Relaxed structures from a DFT study of these cases:
- RuO4 adsorbed on a full inhibitor layer of butanethiol (bound by BuSH → C4H9S* + ½ H2; 5.6 per nm²) on bare TiN(100)
- the reaction [C4H9S]* + RuO4 → [C4H9S]ORuO3* at a full inhibitor layer of butanethiol (bound by BuSH → C4H9S* + ½ H2; 5.6 per nm²) on bare TiN(100)
- the reaction RuO4 → RuO3* + O* at a full inhibitor layer of butanethiol (bound by BuSH → C4H9S* + ½ H2; 5.6 per nm²) on bare TiN(100)
- RuO4 adsorbed on a full inhibitor layer of butanethiol (bound by BuSH → C4H9S* + ½ H2; 5.6 per nm²), less one molecule per cell, on bare TiN(100)
- the reaction RuO4 → RuO3* + O* at a full inhibitor layer of butanethiol (bound by BuSH → C4H9S* + ½ H2; 5.6 per nm²), less one molecule per cell, on bare TiN(100)

They can include metastable forms and reference structures, such as a clean host or a free molecule. Learned potentials proposed many of the starting structures, and made any amorphous part.

A slab (C40H90N80O4RuS10Ti80), relaxed in r2SCAN+rVV10 with the first 80 atoms held:
305
Lattice="13.3585 0 0 0 13.3585 0 0 0 30" pbc="T T F"
N 0 0 6
N 6.679 0 6
Ti 4.676 0.668 6
Ti 11.355 0.668 6
N 2.672 1.336 6
N 9.351 1.336 6
Ti 0.668 2.004 6
Ti 7.347 2.004 6
N 5.343 2.672 6
N 12.023 2.672 6
Ti 3.34 3.34 6
Ti 10.019 3.34 6
N 1.336 4.008 6
N 8.015 4.008 6
Ti 6.011 4.676 6
Ti 12.691 4.676 6
N 4.008 5.343 6
N 10.687 5.343 6
Ti 2.004 6.011 6
Ti 8.683 6.011 6
N 0 6.679 6
N 6.679 6.679 6
Ti 4.676 7.347 6
Ti 11.355 7.347 6
N 2.672 8.015 6
N 9.351 8.015 6
Ti 0.668 8.683 6
Ti 7.347 8.683 6
N 5.343 9.351 6
N 12.023 9.351 6
Ti 3.34 10.019 6
Ti 10.019 10.019 6
N 1.336 10.687 6
N 8.015 10.687 6
Ti 6.011 11.355 6
Ti 12.691 11.355 6
N 4.008 12.023 6
N 10.687 12.023 6
Ti 2.004 12.691 6
Ti 8.683 12.691 6
Ti 0 0 8.112
Ti 6.679 0 8.112
N 4.676 0.668 8.112
N 11.355 0.668 8.112
Ti 2.672 1.336 8.112
Ti 9.351 1.336 8.112
N 0.668 2.004 8.112
N 7.347 2.004 8.112
Ti 5.343 2.672 8.112
Ti 12.023 2.672 8.112
N 3.34 3.34 8.112
N 10.019 3.34 8.112
Ti 1.336 4.008 8.112
Ti 8.015 4.008 8.112
N 6.011 4.676 8.112
N 12.691 4.676 8.112
Ti 4.008 5.343 8.112
Ti 10.687 5.343 8.112
N 2.004 6.011 8.112
N 8.683 6.011 8.112
Ti 0 6.679 8.112
Ti 6.679 6.679 8.112
N 4.676 7.347 8.112
N 11.355 7.347 8.112
Ti 2.672 8.015 8.112
Ti 9.351 8.015 8.112
N 0.668 8.683 8.112
N 7.347 8.683 8.112
Ti 5.343 9.351 8.112
Ti 12.023 9.351 8.112
N 3.34 10.019 8.112
N 10.019 10.019 8.112
Ti 1.336 10.687 8.112
Ti 8.015 10.687 8.112
N 6.011 11.355 8.112
N 12.691 11.355 8.112
Ti 4.008 12.023 8.112
Ti 10.687 12.023 8.112
N 2.004 12.691 8.112
N 8.683 12.691 8.112
Ti 4.662 0.661 10.236
Ti 11.365 0.672 10.223
Ti 0.653 1.996 10.235
Ti 7.359 2.009 10.224
Ti 3.351 3.346 10.222
Ti 10.005 3.332 10.236
Ti 5.998 4.668 10.235
Ti 12.701 4.682 10.222
Ti 1.99 6.005 10.234
Ti 8.694 6.017 10.223
Ti 11.341 7.341 10.236
Ti 4.688 7.353 10.222
Ti 0.679 8.689 10.222
Ti 7.335 8.676 10.236
Ti 3.327 10.012 10.235
Ti 10.03 10.025 10.222
Ti 12.677 11.348 10.235
Ti 6.023 11.36 10.223
Ti 2.014 12.695 10.222
Ti 8.671 12.683 10.237
N 6.673 0.009 10.267
N 2.665 1.345 10.266
N 9.355 1.325 10.271
N 5.347 2.661 10.268
N 12.016 2.68 10.266
N 1.339 3.998 10.268
N 8.009 4.015 10.267
N 10.69 5.333 10.269
N 4.001 5.352 10.266
N 6.683 6.669 10.27
N 13.352 6.688 10.266
N 2.676 8.005 10.269
N 9.345 8.024 10.267
N 12.027 9.341 10.269
N 5.338 9.359 10.266
N 1.33 10.695 10.266
N 8.019 10.677 10.27
N 4.011 12.012 10.269
N 10.681 12.031 10.267
N 0.003 13.348 10.27
N 4.602 0.634 12.288
N 11.414 0.698 12.255
N 0.595 1.97 12.289
N 7.408 2.033 12.259
N 9.948 3.306 12.291
N 3.399 3.371 12.254
N 5.941 4.642 12.291
N 12.751 4.707 12.253
N 1.933 5.979 12.291
N 8.743 6.042 12.255
N 11.285 7.314 12.293
N 4.736 7.378 12.254
N 0.729 8.715 12.252
N 7.279 8.65 12.295
N 3.27 9.986 12.293
N 10.079 10.05 12.253
N 12.621 11.321 12.294
N 6.072 11.386 12.251
N 2.062 12.722 12.251
N 8.614 12.658 12.296
Ti 6.67 0.023 12.379
Ti 9.367 1.31 12.378
Ti 2.661 1.36 12.376
Ti 5.357 2.65 12.375
Ti 12.014 2.693 12.377
Ti 1.347 3.989 12.373
Ti 8.007 4.028 12.379
Ti 10.7 5.322 12.375
Ti 3.999 5.364 12.378
Ti 6.694 6.657 12.375
Ti 13.351 6.703 12.379
Ti 2.687 7.993 12.374
Ti 9.343 8.037 12.382
Ti 12.037 9.33 12.375
Ti 5.337 9.372 12.379
Ti 1.328 10.708 12.381
Ti 8.03 10.665 12.377
Ti 4.02 11.999 12.373
Ti 10.679 12.044 12.384
Ti 0.012 13.334 12.375
S 10.29 0.068 14.516
S 6.231 1.419 14.503
S 2.235 2.77 14.497
S 11.606 4.091 14.5
S 7.602 5.421 14.506
S 3.597 6.758 14.504
S 12.953 8.101 14.503
S 8.953 9.433 14.51
S 4.946 10.763 14.5
S 0.944 12.1 14.505
H 4.018 0.646 15.098
H 0.055 1.95 15.146
H 9.429 3.277 15.153
H 5.423 4.606 15.16
H 1.419 5.949 15.166
H 10.78 7.287 15.175
H 6.79 8.593 15.178
H 2.775 9.945 15.175
H 8.12 12.586 15.151
H 12.149 11.282 15.256
C 4.964 0.77 15.637
C 1.008 2.104 15.664
C 10.385 3.42 15.669
C 6.379 4.75 15.676
C 2.377 6.092 15.678
C 11.743 7.425 15.681
C 7.744 8.758 15.692
C 3.738 10.087 15.679
C 13.13 11.421 15.724
C 9.06 12.768 15.685
H 5.296 13.134 15.939
H 1.374 1.121 15.968
H 10.745 2.432 15.966
H 6.739 3.763 15.973
H 2.736 5.104 15.976
H 12.105 6.433 15.961
H 8.121 7.779 15.996
H 4.103 9.099 15.967
H 0.147 10.431 15.992
H 9.433 11.799 16.026
H 8.534 1.333 16.481
H 4.36 2.634 16.515
H 0.408 3.973 16.536
H 9.812 5.291 16.551
H 5.803 6.621 16.557
H 1.801 7.963 16.561
H 11.151 9.272 16.611
H 7.142 10.627 16.563
H 3.14 11.94 16.582
H 12.519 13.245 16.683
C 4.795 1.685 16.842
C 8.848 0.355 16.857
C 0.841 3.023 16.865
C 10.227 4.332 16.876
C 6.221 5.664 16.882
C 2.224 7.007 16.884
C 11.599 8.317 16.904
C 7.566 9.674 16.894
C 3.597 10.995 16.892
C 13.047 12.322 16.948
H 0.705 12.615 17.237
H 5.783 1.916 17.254
H 1.83 3.252 17.277
H 11.218 4.542 17.294
H 7.212 5.877 17.3
H 3.217 7.223 17.295
H 12.595 8.546 17.3
H 8.546 9.897 17.333
H 4.595 11.236 17.275
H 6.855 13.065 17.338
H 9.805 0.5 17.375
H 2.946 0.822 17.53
H 8.354 3.514 17.54
H 4.35 4.839 17.55
H 5.694 8.818 17.519
H 12.346 2.167 17.553
H 0.359 6.178 17.567
H 9.767 7.437 17.607
H 1.777 10.115 17.622
C 7.818 13.182 17.847
C 3.937 1.06 17.936
H 11.349 11.376 17.9
C 13.338 2.401 17.958
C 9.346 3.72 17.959
C 5.342 5.051 17.966
C 1.354 6.393 17.975
C 10.768 7.659 17.999
C 6.671 9.05 17.96
C 2.775 10.356 18.005
C 12.381 11.651 18.144
H 4.378 0.104 18.233
H 9.757 2.747 18.249
H 11.214 6.69 18.249
H 8.12 12.185 18.174
H 0.416 1.443 18.253
H 5.758 4.081 18.26
H 1.775 5.425 18.267
H 7.098 8.088 18.265
H 3.231 9.4 18.283
H 12.904 10.711 18.356
H 7.306 1.713 18.804
H 3.353 2.916 18.907
H 12.757 4.255 18.937
H 4.784 6.911 18.945
H 6.061 10.901 18.924
H 8.786 5.574 18.95
H 0.795 8.251 18.957
H 2.209 12.204 18.993
C 7.658 0.713 19.072
H 10.18 9.468 19.052
C 3.792 1.949 19.164
C 13.196 3.287 19.189
C 9.212 4.597 19.195
C 5.207 5.935 19.198
C 1.225 7.278 19.208
C 6.493 9.932 19.187
C 2.656 11.238 19.24
H 11.731 0.031 19.284
C 10.652 8.506 19.257
C 12.394 12.527 19.39
H 8.609 0.833 19.595
H 4.764 2.141 19.624
H 0.812 3.479 19.647
H 0.041 12.9 19.598
H 10.186 4.772 19.66
H 6.179 6.112 19.663
H 2.201 7.459 19.665
H 11.636 8.71 19.687
H 7.454 10.129 19.667
H 3.637 11.431 19.681
H 6.944 0.286 19.781
H 3.154 1.481 19.917
H 12.562 2.817 19.943
H 8.569 4.128 19.943
H 4.559 5.474 19.947
H 5.839 9.464 19.925
O 9.461 11.518 19.933
H 0.585 6.816 19.962
H 10.058 8.001 20.022
H 2.034 10.768 20.004
H 12.068 11.965 20.265
Ru 9.321 11.846 21.6
O 9.77 0.097 21.896
O 7.711 11.594 22.072
O 10.346 10.798 22.452

A slab (C40H90N80O4RuS10Ti80), relaxed in r2SCAN+rVV10 with the first 80 atoms held:
305
Lattice="13.3585 0 0 0 13.3585 0 0 0 30" pbc="T T F"
N 0 0 6
N 6.679 0 6
Ti 4.676 0.668 6
Ti 11.355 0.668 6
N 2.672 1.336 6
N 9.351 1.336 6
Ti 0.668 2.004 6
Ti 7.347 2.004 6
N 5.343 2.672 6
N 12.023 2.672 6
Ti 3.34 3.34 6
Ti 10.019 3.34 6
N 1.336 4.008 6
N 8.015 4.008 6
Ti 6.011 4.676 6
Ti 12.691 4.676 6
N 4.008 5.343 6
N 10.687 5.343 6
Ti 2.004 6.011 6
Ti 8.683 6.011 6
N 0 6.679 6
N 6.679 6.679 6
Ti 4.676 7.347 6
Ti 11.355 7.347 6
N 2.672 8.015 6
N 9.351 8.015 6
Ti 0.668 8.683 6
Ti 7.347 8.683 6
N 5.343 9.351 6
N 12.023 9.351 6
Ti 3.34 10.019 6
Ti 10.019 10.019 6
N 1.336 10.687 6
N 8.015 10.687 6
Ti 6.011 11.355 6
Ti 12.691 11.355 6
N 4.008 12.023 6
N 10.687 12.023 6
Ti 2.004 12.691 6
Ti 8.683 12.691 6
Ti 0 0 8.112
Ti 6.679 0 8.112
N 4.676 0.668 8.112
N 11.355 0.668 8.112
Ti 2.672 1.336 8.112
Ti 9.351 1.336 8.112
N 0.668 2.004 8.112
N 7.347 2.004 8.112
Ti 5.343 2.672 8.112
Ti 12.023 2.672 8.112
N 3.34 3.34 8.112
N 10.019 3.34 8.112
Ti 1.336 4.008 8.112
Ti 8.015 4.008 8.112
N 6.011 4.676 8.112
N 12.691 4.676 8.112
Ti 4.008 5.343 8.112
Ti 10.687 5.343 8.112
N 2.004 6.011 8.112
N 8.683 6.011 8.112
Ti 0 6.679 8.112
Ti 6.679 6.679 8.112
N 4.676 7.347 8.112
N 11.355 7.347 8.112
Ti 2.672 8.015 8.112
Ti 9.351 8.015 8.112
N 0.668 8.683 8.112
N 7.347 8.683 8.112
Ti 5.343 9.351 8.112
Ti 12.023 9.351 8.112
N 3.34 10.019 8.112
N 10.019 10.019 8.112
Ti 1.336 10.687 8.112
Ti 8.015 10.687 8.112
N 6.011 11.355 8.112
N 12.691 11.355 8.112
Ti 4.008 12.023 8.112
Ti 10.687 12.023 8.112
N 2.004 12.691 8.112
N 8.683 12.691 8.112
Ti 4.662 0.661 10.236
Ti 11.365 0.673 10.224
Ti 0.654 1.997 10.236
Ti 7.358 2.009 10.224
Ti 3.35 3.345 10.224
Ti 10.006 3.333 10.236
Ti 5.998 4.669 10.236
Ti 12.701 4.681 10.224
Ti 1.99 6.005 10.236
Ti 8.694 6.017 10.224
Ti 11.342 7.341 10.236
Ti 4.686 7.352 10.224
Ti 0.678 8.688 10.224
Ti 7.334 8.676 10.236
Ti 3.326 10.012 10.236
Ti 10.03 10.024 10.224
Ti 12.677 11.348 10.236
Ti 6.022 11.36 10.224
Ti 2.014 12.696 10.224
Ti 8.67 12.684 10.236
N 6.673 0.008 10.267
N 2.665 1.344 10.267
N 9.354 1.326 10.27
N 5.347 2.662 10.269
N 12.016 2.68 10.267
N 1.339 3.998 10.269
N 8.009 4.015 10.267
N 10.69 5.334 10.27
N 4.001 5.351 10.267
N 6.682 6.67 10.27
N 13.352 6.687 10.267
N 2.675 8.006 10.269
N 9.345 8.023 10.267
N 12.026 9.341 10.269
N 5.337 9.359 10.267
N 1.329 10.695 10.267
N 8.018 10.677 10.27
N 4.011 12.013 10.269
N 10.68 12.031 10.267
N 0.003 13.349 10.269
N 4.605 0.635 12.291
N 11.414 0.699 12.256
N 0.598 1.971 12.292
N 7.406 2.034 12.257
N 9.95 3.307 12.293
N 3.399 3.37 12.255
N 5.941 4.643 12.292
N 12.749 4.706 12.256
N 1.934 5.979 12.292
N 8.742 6.042 12.257
N 11.285 7.315 12.292
N 4.734 7.377 12.256
N 0.727 8.713 12.256
N 7.277 8.65 12.291
N 3.269 9.986 12.291
N 10.079 10.05 12.255
N 12.621 11.322 12.292
N 6.071 11.385 12.256
N 2.063 12.721 12.255
N 8.613 12.658 12.292
Ti 6.67 0.022 12.381
Ti 9.364 1.313 12.377
Ti 2.662 1.358 12.379
Ti 5.356 2.649 12.375
Ti 12.013 2.694 12.38
Ti 1.348 3.986 12.375
Ti 8.006 4.029 12.38
Ti 10.7 5.321 12.376
Ti 3.998 5.366 12.379
Ti 6.692 6.656 12.376
Ti 13.349 6.702 12.381
Ti 2.684 7.993 12.375
Ti 9.342 8.037 12.381
Ti 12.036 9.329 12.377
Ti 5.334 9.373 12.38
Ti 1.326 10.709 12.38
Ti 8.028 10.664 12.377
Ti 4.02 12.001 12.376
Ti 10.678 12.045 12.382
Ti 0.013 13.337 12.376
S 10.278 0.078 14.511
S 6.259 1.416 14.508
S 2.26 2.761 14.506
S 11.611 4.092 14.51
S 7.602 5.42 14.509
S 3.595 6.763 14.509
S 12.944 8.103 14.511
S 8.937 9.433 14.506
S 4.926 10.771 14.507
S 0.926 12.108 14.506
H 6.759 8.612 15.148
H 4.073 0.613 15.153
H 0.082 1.949 15.17
H 9.433 3.281 15.172
H 5.424 4.605 15.164
H 1.415 5.955 15.169
H 10.764 7.296 15.173
H 2.742 9.97 15.163
H 12.108 11.302 15.182
H 8.103 12.614 15.164
C 5.028 0.752 15.672
C 1.041 2.096 15.682
C 10.391 3.424 15.685
C 6.38 4.749 15.679
C 2.373 6.099 15.682
C 11.722 7.441 15.687
C 7.712 8.761 15.67
C 3.7 10.107 15.677
C 13.069 11.444 15.688
C 9.057 12.766 15.683
H 1.402 1.11 15.983
H 10.751 2.436 15.982
H 6.741 3.761 15.977
H 2.732 5.112 15.982
H 12.081 6.455 15.988
H 8.074 7.775 15.971
H 4.055 9.116 15.971
H 0.071 10.457 15.985
H 9.421 11.782 15.987
H 5.382 13.122 15.97
H 8.498 1.291 16.546
H 7.129 10.633 16.55
H 4.446 2.621 16.555
H 0.466 3.97 16.558
H 9.82 5.297 16.567
H 5.806 6.621 16.56
H 1.799 7.973 16.561
H 11.147 9.317 16.564
H 3.13 11.976 16.565
H 12.507 13.321 16.566
C 8.886 0.324 16.884
C 4.87 1.665 16.879
C 0.884 3.013 16.886
C 10.235 4.338 16.891
C 6.221 5.662 16.886
C 2.216 7.015 16.887
C 11.563 8.359 16.89
C 7.537 9.671 16.877
C 3.55 11.018 16.886
C 12.928 12.364 16.891
H 9.868 0.514 17.334
H 5.861 1.881 17.294
H 1.876 3.227 17.303
H 11.226 4.547 17.312
H 7.211 5.872 17.308
H 3.207 7.227 17.306
H 12.553 8.571 17.311
H 8.519 9.877 17.32
H 4.543 11.228 17.3
H 0.566 12.578 17.295
H 4.344 4.843 17.544
H 5.646 8.852 17.496
H 6.977 12.892 17.48
H 3.005 0.831 17.555
H 12.371 2.19 17.553
H 8.358 3.52 17.551
H 0.342 6.195 17.554
H 9.688 7.538 17.554
H 1.68 10.195 17.563
H 11.059 11.56 17.603
C 6.632 9.052 17.936
C 7.955 13.091 17.937
C 3.999 1.047 17.967
C 0.005 2.402 17.97
C 9.351 3.724 17.971
C 5.335 5.05 17.966
C 1.335 6.404 17.971
C 10.68 7.749 17.974
C 2.677 10.402 17.974
C 12.064 11.763 17.994
H 7.037 8.076 18.223
H 4.423 0.08 18.258
H 0.42 1.432 18.263
H 9.76 2.751 18.261
H 5.747 4.079 18.26
H 1.749 5.434 18.265
H 11.094 6.777 18.267
H 3.094 9.43 18.26
H 12.476 10.79 18.284
H 8.344 12.122 18.265
H 7.433 1.627 18.872
H 4.781 6.911 18.946
H 6.082 10.906 18.935
H 11.534 0.27 18.975
H 3.436 2.904 18.951
H 12.803 4.26 18.951
H 8.795 5.58 18.96
H 0.776 8.264 18.951
H 10.123 9.61 18.965
H 2.133 12.259 18.965
C 7.784 0.631 19.154
C 3.866 1.93 19.201
C 13.227 3.284 19.203
C 9.216 4.603 19.208
C 5.198 5.933 19.199
C 1.2 7.288 19.204
C 10.546 8.632 19.206
C 6.486 9.919 19.178
C 2.553 11.28 19.212
C 11.965 12.655 19.224
H 8.729 0.75 19.689
H 4.841 2.108 19.661
H 0.841 3.459 19.67
H 10.19 4.775 19.674
H 6.169 6.104 19.67
H 2.174 7.464 19.669
H 11.52 8.804 19.673
H 7.455 10.076 19.656
H 3.529 11.446 19.674
H 12.953 12.833 19.658
H 7.064 0.211 19.858
H 12.579 2.82 19.95
H 4.545 5.473 19.943
H 5.823 9.459 19.913
H 3.225 1.463 19.952
H 8.57 4.136 19.954
H 0.553 6.827 19.952
H 9.897 8.172 19.955
H 1.905 10.818 19.96
H 11.334 12.199 19.988
O 9.164 11.465 20.735
O 6.902 10.916 22.218
Ru 8.395 11.721 22.235
O 8.144 0.024 22.459
O 9.366 11.114 23.482

A slab (C40H90N80O4RuS10Ti80), relaxed in r2SCAN+rVV10 with the first 80 atoms held:
305
Lattice="13.3585 0 0 0 13.3585 0 0 0 30" pbc="T T F"
N 0 0 6
N 6.679 0 6
Ti 4.676 0.668 6
Ti 11.355 0.668 6
N 2.672 1.336 6
N 9.351 1.336 6
Ti 0.668 2.004 6
Ti 7.347 2.004 6
N 5.343 2.672 6
N 12.023 2.672 6
Ti 3.34 3.34 6
Ti 10.019 3.34 6
N 1.336 4.008 6
N 8.015 4.008 6
Ti 6.011 4.676 6
Ti 12.691 4.676 6
N 4.008 5.343 6
N 10.687 5.343 6
Ti 2.004 6.011 6
Ti 8.683 6.011 6
N 0 6.679 6
N 6.679 6.679 6
Ti 4.676 7.347 6
Ti 11.355 7.347 6
N 2.672 8.015 6
N 9.351 8.015 6
Ti 0.668 8.683 6
Ti 7.347 8.683 6
N 5.343 9.351 6
N 12.023 9.351 6
Ti 3.34 10.019 6
Ti 10.019 10.019 6
N 1.336 10.687 6
N 8.015 10.687 6
Ti 6.011 11.355 6
Ti 12.691 11.355 6
N 4.008 12.023 6
N 10.687 12.023 6
Ti 2.004 12.691 6
Ti 8.683 12.691 6
Ti 0 0 8.112
Ti 6.679 0 8.112
N 4.676 0.668 8.112
N 11.355 0.668 8.112
Ti 2.672 1.336 8.112
Ti 9.351 1.336 8.112
N 0.668 2.004 8.112
N 7.347 2.004 8.112
Ti 5.343 2.672 8.112
Ti 12.023 2.672 8.112
N 3.34 3.34 8.112
N 10.019 3.34 8.112
Ti 1.336 4.008 8.112
Ti 8.015 4.008 8.112
N 6.011 4.676 8.112
N 12.691 4.676 8.112
Ti 4.008 5.343 8.112
Ti 10.687 5.343 8.112
N 2.004 6.011 8.112
N 8.683 6.011 8.112
Ti 0 6.679 8.112
Ti 6.679 6.679 8.112
N 4.676 7.347 8.112
N 11.355 7.347 8.112
Ti 2.672 8.015 8.112
Ti 9.351 8.015 8.112
N 0.668 8.683 8.112
N 7.347 8.683 8.112
Ti 5.343 9.351 8.112
Ti 12.023 9.351 8.112
N 3.34 10.019 8.112
N 10.019 10.019 8.112
Ti 1.336 10.687 8.112
Ti 8.015 10.687 8.112
N 6.011 11.355 8.112
N 12.691 11.355 8.112
Ti 4.008 12.023 8.112
Ti 10.687 12.023 8.112
N 2.004 12.691 8.112
N 8.683 12.691 8.112
Ti 4.668 0.662 10.22
Ti 11.376 0.668 10.234
Ti 0.673 2.01 10.241
Ti 7.372 1.998 10.226
Ti 3.326 3.347 10.215
Ti 10.039 3.343 10.246
N 1.337 3.999 10.214
Ti 6.021 4.673 10.23
N 4.019 5.339 10.244
Ti 8.708 6.025 10.22
N 13.347 6.673 10.173
Ti 4.662 7.342 10.223
Ti 7.3 8.677 10.226
Ti 10.031 10.018 10.224
Ti 12.697 11.345 10.231
Ti 6.017 11.373 10.222
Ti 2.021 12.722 10.218
Ti 8.672 12.686 10.226
N 6.679 0.008 10.256
N 2.678 1.349 10.255
N 9.366 1.332 10.29
N 5.349 2.669 10.273
N 12.026 2.662 10.251
N 8.029 4.012 10.274
N 10.693 5.345 10.253
Ti 1.947 6.015 10.258
N 6.682 6.669 10.266
Ti 11.395 7.325 10.286
N 2.65 8.005 10.296
N 9.331 8.032 10.25
Ti 0.641 8.642 10.301
N 12.023 9.342 10.275
N 5.315 9.36 10.266
Ti 3.303 10.006 10.26
N 1.329 10.697 10.278
N 8.012 10.676 10.263
N 4.008 12.011 10.277
N 10.686 12.022 10.259
N 0.011 13.357 10.28
Ti 12.699 4.687 10.36
N 11.407 0.652 12.227
N 12.672 4.568 12.243
N 2.127 5.96 12.159
N 8.737 6.053 12.243
N 4.714 7.368 12.237
N 11.188 7.44 12.246
N 2.072 12.727 12.229
N 4.684 0.653 12.278
N 0.69 1.963 12.339
N 7.395 2.034 12.267
Ti 5.354 2.662 12.298
N 3.364 3.379 12.282
N 5.956 4.643 12.278
N 7.23 8.645 12.26
N 0.714 8.832 12.315
N 3.244 9.979 12.292
N 10.052 10.051 12.267
N 12.634 11.331 12.272
N 6.064 11.388 12.25
N 8.627 12.651 12.272
Ti 9.345 1.262 12.389
N 10.015 3.338 12.377
Ti 8.038 4.022 12.383
Ti 4.028 5.375 12.385
Ti 6.689 6.638 12.373
Ti 2.527 7.918 12.433
Ti 9.295 8.076 12.363
Ti 5.294 9.348 12.368
Ti 12.042 9.306 12.384
Ti 1.329 10.74 12.412
Ti 8.001 10.68 12.352
Ti 4.042 12.021 12.389
Ti 10.699 12.004 12.384
Ti 0.037 13.352 12.41
Ti 6.687 0.022 12.456
Ti 2.716 1.335 12.527
Ti 11.984 2.657 12.504
Ti 1.379 4.052 12.529
Ti 10.701 5.442 12.531
O 0.081 6.599 13.979
Ru 12.777 4.645 14.223
O 1.34 4.101 14.269
O 10.874 5.63 14.353
S 7.602 5.348 14.508
S 3.706 6.797 14.541
S 8.796 9.356 14.492
S 4.919 10.781 14.478
S 0.991 12.32 14.544
S 10.427 13.196 14.507
S 6.846 1.042 14.672
S 3.402 1.376 14.78
S 12.073 2.552 14.939
S 12.498 9.153 15.035
H 6.605 8.483 15.074
H 5.447 4.432 15.161
Ti 12.211 6.786 15.19
H 2.718 10.074 15.195
H 10.096 3.864 15.324
H 8.408 12.243 15.4
H 1.73 2.882 15.529
H 1.744 5.791 15.513
H 9.806 2.136 15.581
C 7.545 8.654 15.611
C 6.409 4.6 15.661
C 3.696 10.177 15.678
H 12.293 11.754 15.666
H 1.268 1.215 15.799
C 10.496 2.958 15.778
C 9.415 12.406 15.785
C 2.084 1.926 15.904
H 6.815 3.621 15.926
C 2.705 6.106 15.903
H 7.921 7.675 15.915
H 5.181 13.169 15.864
H 4.022 9.176 15.967
H 9.848 11.424 15.952
C 13.324 11.897 15.989
C 6.158 0.203 16.137
H 3.231 5.206 16.24
O 12.783 5.44 16.186
H 10.532 9.88 16.239
H 0.358 10.936 16.32
H 6.797 12.714 16.393
C 11.461 9.398 16.529
H 6.827 10.473 16.5
H 5.676 6.376 16.624
H 3.182 12.059 16.585
H 10.407 7.505 16.685
H 1.929 7.944 16.683
C 7.337 9.557 16.818
H 12.88 0.462 16.851
C 6.246 5.481 16.894
C 3.623 11.101 16.887
H 8.828 0.751 16.963
H 5.364 1.982 17.008
C 2.52 7.091 17.043
C 0.029 12.893 17.135
C 9.432 13.205 17.079
H 7.237 5.826 17.213
H 8.312 9.864 17.205
H 12.022 10.057 17.191
H 4.64 11.321 17.227
H 10.455 0.185 17.274
C 6.034 1.17 17.302
C 10.717 3.158 17.269
C 11.136 8.107 17.26
H 1.071 13.152 17.346
C 2.509 2.084 17.35
H 3.409 2.705 17.405
H 11.509 3.898 17.421
H 3.489 7.497 17.36
H 12.043 7.493 17.416
H 7.004 1.633 17.515
H 9.176 4.617 17.549
H 8.602 2.971 17.633
H 5.559 8.598 17.563
H 11.056 2.221 17.726
H 1.137 3.704 17.663
H 1.826 10.239 17.705
H 2.773 1.12 17.802
H 4.604 4.389 17.764
C 9.429 3.624 17.938
H 0.906 5.96 17.879
C 6.553 8.876 17.933
C 2.84 10.485 18.041
H 0.486 2.146 18.084
C 1.392 2.756 18.146
C 5.589 4.761 18.065
H 7.929 12.026 18.072
C 1.82 6.444 18.235
H 7.048 7.935 18.194
H 11.726 12.028 18.208
H 4.535 0.047 18.345
H 6.185 3.877 18.314
H 3.301 9.531 18.31
C 8.937 12.397 18.272
H 9.564 11.504 18.387
C 12.762 12.321 18.406
H 9.661 9.005 18.541
C 5.506 0.497 18.565
H 2.458 5.647 18.631
C 10.546 8.371 18.646
H 13.292 11.401 18.684
H 9.429 6.525 18.828
H 6.168 13.028 18.843
H 0.843 8.235 18.978
H 5.925 10.685 18.959
H 2.352 12.354 19.04
H 4.837 6.524 19.088
H 11.276 8.947 19.224
C 6.42 9.737 19.181
H 12.249 0.854 19.341
C 5.447 5.642 19.298
C 1.489 7.431 19.347
C 2.779 11.375 19.274
C 10.189 7.088 19.376
H 8.321 0.733 19.468
H 4.669 2.262 19.504
C 9.525 3.65 19.456
H 11.066 6.444 19.475
C 1.761 2.985 19.604
H 6.424 5.991 19.644
H 7.402 9.971 19.603
C 8.942 13.198 19.564
C 12.8 13.297 19.574
C 5.369 1.457 19.738
H 2.64 3.63 19.691
H 3.777 11.544 19.686
H 0.468 0.23 19.808
H 9.953 0.164 19.819
H 10.357 4.275 19.786
H 2.388 7.902 19.754
H 9.696 2.646 19.851
H 8.612 4.039 19.914
H 6.33 1.918 19.987
H 5.837 9.23 19.953
H 2.001 2.045 20.108
H 4.978 5.099 20.122
H 2.167 10.925 20.059
H 0.946 3.461 20.154
H 0.97 6.939 20.173
H 9.801 7.289 20.375
H 8.555 12.614 20.402
H 12.363 12.861 20.474
H 5.004 0.946 20.631
